Relaxed structures: P63/mmc Sc2O2S(0001) on P42/nmc HfO2(101)

2 cells of Sc2O2S(0001) on 1 of HfO2(101), with [11-20] along [010]; the film is strained by +2.5% and +1.0% in the plane and −1.1% along its normal. The learned potential PET-MAD placed the film on the substrate, for up to three pairs of terminations. DFT then relaxed up to 6 Å on each side of the interface, with the rest of the substrate held and the rest of the film rigid, and the same atoms of each slab alone.

The interface (14 Hf, 40 O, 6 S and 12 Sc atoms), relaxed in r2SCAN+rVV10:
72
Lattice="3.5642 0 0 0 6.265 0 0 0 51.2" pbc="T T F"
O 1.766 5.683 6.768
O 0 2.238 6.972
Hf 1.776 1.302 7.603
Hf 0.012 4.524 7.699
O 1.786 3.644 8.284
O 3.558 0.114 8.528
O 1.778 1.509 9.67
O 0.002 4.261 9.933
Hf 1.781 3.38 10.528
Hf 0.001 0.277 10.572
O 1.782 5.679 11.156
O 0 2.149 11.423
O 1.782 3.565 12.613
O 0 0.022 12.897
Hf 0 2.3 13.488
Hf 1.782 5.433 13.488
O 1.782 1.446 14.078
O 0 4.168 14.363
O 1.782 5.593 15.544
O 0 2.05 15.828
Hf 1.782 1.196 16.419
Hf 0 4.328 16.419
O 1.782 3.474 17.009
O 0 6.196 17.294
O 1.782 1.356 18.475
O 0 4.077 18.759
Hf 0 0.091 19.35
Hf 1.782 3.223 19.35
O 1.782 5.502 19.941
O 0 1.959 20.225
O 1.784 3.379 21.41
O 3.562 6.11 21.695
Hf 3.561 2.122 22.291
Hf 1.779 5.248 22.283
O 1.78 1.259 22.896
O 0.001 3.998 23.148
O 1.783 5.389 24.352
O 3.562 1.914 24.612
Hf 1.779 1.026 25.22
Hf 3.562 4.174 25.216
O 1.78 3.253 25.823
O 3.564 6.101 25.994
O 1.781 1.091 27.386
O 3.562 4.088 27.508
Sc 1.78 3.118 27.977
Sc 3.563 6.225 27.994
S 1.781 5.211 29.747
S 3.563 2.047 29.773
Sc 1.781 3.095 31.534
Sc 3.563 6.239 31.539
O 1.781 1.018 32.046
O 3.563 4.154 32.034
O 1.78 3.089 33.644
O 3.563 6.222 33.644
Sc 1.781 1.007 34.152
Sc 3.563 4.14 34.152
S 3.563 2.05 35.934
S 1.781 5.183 35.934
Sc 1.78 1.009 37.716
Sc 3.562 4.142 37.716
O 1.78 3.092 38.224
O 3.562 6.224 38.224
O 1.78 1.022 39.834
O 3.562 4.154 39.834
Sc 1.78 3.104 40.334
Sc 3.562 6.237 40.334
S 3.561 2.062 42.109
S 1.778 5.194 42.109
Sc 1.78 3.097 43.882
Sc 3.562 6.229 43.882
O 1.779 1.007 44.433
O 3.562 4.14 44.433

The strained slab of P63/mmc Sc2O2S(0001) alone (12 O, 6 S and 12 Sc atoms), relaxed in r2SCAN+rVV10:
30
Lattice="3.5642 0 0 0 6.265 0 0 0 30.24" pbc="T T F"
O 1.783 1.014 6.622
O 3.563 4.144 6.621
Sc 1.782 3.106 7.173
Sc 3.562 6.238 7.173
S 3.563 2.059 8.946
S 1.781 5.192 8.944
Sc 1.78 3.103 10.72
Sc 3.563 6.234 10.72
O 1.782 1.019 11.221
O 3.564 4.152 11.221
O 1.781 3.089 12.83
O 3.563 6.221 12.83
Sc 1.782 1.007 13.338
Sc 0 4.139 13.338
S 3.564 2.05 15.12
S 1.782 5.183 15.12
Sc 1.78 1.009 16.902
Sc 3.562 4.141 16.902
O 1.781 3.091 17.409
O 3.563 6.224 17.409
O 1.781 1.022 19.02
O 3.563 4.154 19.02
Sc 1.78 3.104 19.52
Sc 3.562 6.236 19.52
S 3.561 2.062 21.295
S 1.779 5.194 21.295
Sc 1.78 3.096 23.067
Sc 3.562 6.229 23.067
O 1.78 1.007 23.619
O 3.562 4.14 23.619
